Relaxed structures: R-3m Ba2NF(01-12) on P2/c GdTaO4(010)

2 cells of Ba2NF(01-12) on 2 of GdTaO4(010), with [01-1-1] along [101]; the film is strained by +1.1% and −2.8% in the plane and +0.8% along its normal. The learned potential PET-MAD placed the film on the substrate, for up to three pairs of terminations. DFT then relaxed up to 6 Å on each side of the interface, with the rest of the substrate held and the rest of the film rigid, and the same atoms of each slab alone.

The interface (28 Ba, 14 F, 16 Gd, 14 N, 64 O and 16 Ta atoms), relaxed in r2SCAN+rVV10:
152
Lattice="-4.522 5.2896 0 -5.7599 -5.2896 0 0 0 60.48" pbc="T T F"
O -6.884 -2.409 7.265
O -8.848 -0.227 7.263
O -3.707 -0.227 7.263
O -6.265 2.881 7.265
Gd -5.607 -3.965 8.22
Gd -4.988 1.325 8.22
Ta -7.869 -1.321 8.369
Ta -2.728 -1.321 8.369
O -4.099 -2.564 9.107
O -6.494 -0.079 9.11
O -1.353 -0.079 9.11
O -3.481 2.725 9.107
O -6.846 -2.709 9.916
O -8.889 0.063 9.915
O -3.748 0.063 9.915
O -6.227 2.581 9.916
Ta -7.557 1.322 10.603
Ta -2.416 1.322 10.603
Gd -5.296 -1.321 10.954
Gd -4.677 3.968 10.954
O -4.219 -3.153 11.785
O -6.375 0.508 11.787
O -1.234 0.508 11.787
O -3.6 2.136 11.785
O -6.685 -2.105 12.678
O -9.048 -0.54 12.678
O -3.907 -0.54 12.678
O -6.066 3.185 12.678
Gd -5.605 -3.967 13.505
Gd -4.986 1.322 13.505
Ta -7.866 -1.322 13.898
Ta -2.725 -1.322 13.898
O -4.059 -2.6 14.616
O -6.532 -0.045 14.616
O -1.391 -0.045 14.616
O -3.44 2.689 14.616
O -6.842 -2.689 15.289
O -8.891 0.045 15.289
O -3.75 0.045 15.289
O -6.223 2.6 15.289
Ta -7.557 1.322 16.007
Ta -2.416 1.322 16.007
Gd -5.296 -1.322 16.4
Gd -4.677 3.967 16.4
O -4.216 -3.185 17.227
O -6.375 0.54 17.227
O -1.234 0.54 17.227
O -3.597 2.105 17.227
O -6.685 -2.105 18.14
O -9.048 -0.54 18.14
O -3.907 -0.54 18.14
O -6.066 3.185 18.14
Gd -5.605 -3.967 18.966
Gd -4.986 1.322 18.966
Ta -7.866 -1.322 19.36
Ta -2.725 -1.322 19.36
O -4.059 -2.6 20.077
O -6.532 -0.045 20.077
O -1.391 -0.045 20.077
O -3.44 2.689 20.077
O -6.842 -2.689 20.751
O -8.891 0.045 20.751
O -3.75 0.045 20.751
O -6.223 2.6 20.751
Ta -7.557 1.322 21.469
Ta -2.416 1.322 21.469
Gd -5.296 -1.322 21.862
Gd -4.677 3.967 21.862
O -4.216 -3.185 22.689
O -6.375 0.54 22.689
O -1.234 0.54 22.689
O -3.597 2.105 22.689
O -6.681 -2.121 23.624
O -9.042 -0.526 23.622
O -3.908 -0.52 23.622
O -6.073 3.17 23.623
Gd -5.608 -3.967 24.434
Gd -4.985 1.322 24.432
Ta -7.863 -1.327 24.812
Ta -2.731 -1.318 24.813
O -4.062 -2.582 25.528
O -6.535 -0.058 25.535
O -1.408 -0.048 25.513
O -3.422 2.687 25.509
O -6.799 -2.724 26.338
O -8.935 0.089 26.29
O -3.793 0.077 26.333
O -6.184 2.554 26.291
Ta -7.564 1.326 26.996
Ta -2.411 1.316 27.054
Gd -4.667 3.951 27.175
Gd -5.309 -1.306 27.253
O -3.999 -2.903 28.187
O -1.44 0.226 28.191
O -6.629 0.284 28.207
O -3.39 2.393 28.18
Ba -7.798 1.586 30.805
Ba -5.049 4.383 30.794
N -5.428 -4.278 32.181
N -2.509 -1.589 32.173
F -6.465 0.111 32.515
F -3.632 2.805 32.455
Ba -4.914 -1.87 33.498
Ba -2.073 0.824 33.51
Ba -8.713 -0.366 34.022
Ba -5.81 2.306 34.02
F -7.126 -2.273 35.332
F -4.248 0.385 35.344
N -8.014 1.863 35.544
N -5.132 4.503 35.569
Ba -5.62 -3.948 37.05
Ba -2.74 -1.303 37.05
Ba -6.67 0.175 37.142
Ba -3.79 2.82 37.142
F -5.055 -1.658 38.73
N -8.754 -0.334 38.732
F -2.175 0.987 38.73
N -5.874 2.311 38.732
Ba -7.964 1.801 40.327
Ba -5.084 4.446 40.327
Ba -7.371 -2.011 40.419
Ba -4.492 0.633 40.419
F -5.756 -3.844 42.008
F -2.877 -1.199 42.008
N -6.576 0.125 42.009
N -3.696 2.77 42.009
Ba -8.665 -0.385 43.604
Ba -5.786 2.259 43.604
Ba -5.193 -1.553 43.696
Ba -2.313 1.092 43.696
N -7.277 -2.061 45.286
N -4.397 0.584 45.286
F -8.1 1.904 45.285
F -5.22 4.549 45.285
Ba -6.487 0.073 46.881
Ba -3.607 2.718 46.881
Ba -5.895 -3.739 46.973
Ba -3.015 -1.094 46.973
N -5.165 -1.597 48.484
N -2.285 1.048 48.484
F -8.924 -0.104 48.699
F -6.044 2.541 48.699
Ba -7.377 -2.042 49.983
Ba -4.497 0.603 49.983
Ba -3.775 -3.144 50.519
Ba -0.895 -0.499 50.519
F -6.742 0.171 51.601
F -3.862 2.816 51.601
N -6.158 -3.382 51.915
N -3.279 -0.738 51.915
Ba -5.36 -1.36 53.213
Ba -2.48 1.285 53.213

The strained slab of R-3m Ba2NF(01-12) alone (28 Ba, 14 F and 14 N atoms), relaxed in r2SCAN+rVV10:
56
Lattice="-4.522 5.2896 0 -5.7599 -5.2896 0 0 0 35.84" pbc="T T F"
Ba -7.843 1.607 6.735
Ba -4.963 4.252 6.735
N -5.382 -4.317 8.035
N -2.502 -1.673 8.035
F -6.482 0.12 8.353
F -3.602 2.764 8.353
Ba -4.911 -1.877 9.457
Ba -2.031 0.768 9.457
Ba -8.692 -0.367 9.949
Ba -5.812 2.278 9.949
F -7.148 -2.309 11.195
F -4.268 0.336 11.195
N -8.056 1.885 11.421
N -5.176 4.53 11.421
Ba -5.667 -3.931 12.961
Ba -2.787 -1.286 12.961
Ba -6.717 0.191 13.053
Ba -3.837 2.836 13.053
F -5.102 -1.641 14.642
N -8.801 -0.317 14.643
F -2.222 1.004 14.642
N -5.921 2.328 14.643
Ba -8.011 1.817 16.238
Ba -5.131 4.462 16.238
Ba -7.418 -1.995 16.33
Ba -4.538 0.65 16.33
F -5.803 -3.827 17.919
F -2.923 -1.182 17.919
N -6.623 0.142 17.92
N -3.743 2.787 17.92
Ba -8.713 -0.369 19.515
Ba -5.833 2.276 19.515
Ba -5.24 -1.536 19.607
Ba -2.36 1.109 19.607
N -7.324 -2.044 21.197
N -4.444 0.601 21.197
F -8.147 1.921 21.195
F -5.267 4.566 21.195
Ba -6.534 0.09 22.792
Ba -3.654 2.735 22.792
Ba -5.942 -3.722 22.884
Ba -3.062 -1.077 22.884
N -5.212 -1.581 24.395
N -2.332 1.064 24.395
F -8.971 -0.087 24.61
F -6.091 2.558 24.61
Ba -7.424 -2.026 25.894
Ba -4.544 0.619 25.894
Ba -3.822 -3.127 26.43
Ba -0.942 -0.482 26.43
F -6.789 0.188 27.512
F -3.909 2.833 27.512
N -6.205 -3.366 27.826
N -3.325 -0.721 27.826
Ba -5.407 -1.343 29.124
Ba -2.527 1.302 29.124
